Relaxed crystal structures

Cs2U3O8(TeO3)2 (P-1), relaxed in r2SCAN:
{"group": "P-1", "cell": {"a": 7.017, "b": 7.662, "c": 8.616, "alpha": 110.48, "beta": 100.01, "gamma": 99.36}, "sites": [["Cs", "2i", 0.2964, 0.63, 0.1797], ["U", "1a", 0, 0, 0], ["U", "2i", 0.3983, 0.8213, 0.7713], ["Te", "2i", 0.1507, 0.3222, 0.4692], ["O", "2i", 0.033, 0.7722, 0.7461], ["O", "2i", 0.0388, 0.1898, 0.9199], ["O", "2i", 0.2013, 0.581, 0.4991], ["O", "2i", 0.3192, 0.9921, 0.0258], ["O", "2i", 0.3582, 0.2573, 0.3701], ["O", "2i", 0.3742, 0.0046, 0.6876], ["O", "2i", 0.3999, 0.6186, 0.8364]]}

MgTeO3 (Pbca), relaxed in r2SCAN:
{"group": "Pbca", "cell": {"a": 6.216, "b": 12.544, "c": 7.463}, "sites": [["Mg", "8c", 0.1207, 0.0881, 0.1094], ["Te", "8c", 0.0875, 0.1438, 0.5581], ["O", "8c", 0.0379, 0.5928, 0.1574], ["O", "8c", 0.1579, 0.5644, 0.5298], ["O", "8c", 0.1897, 0.2253, 0.9764]]}
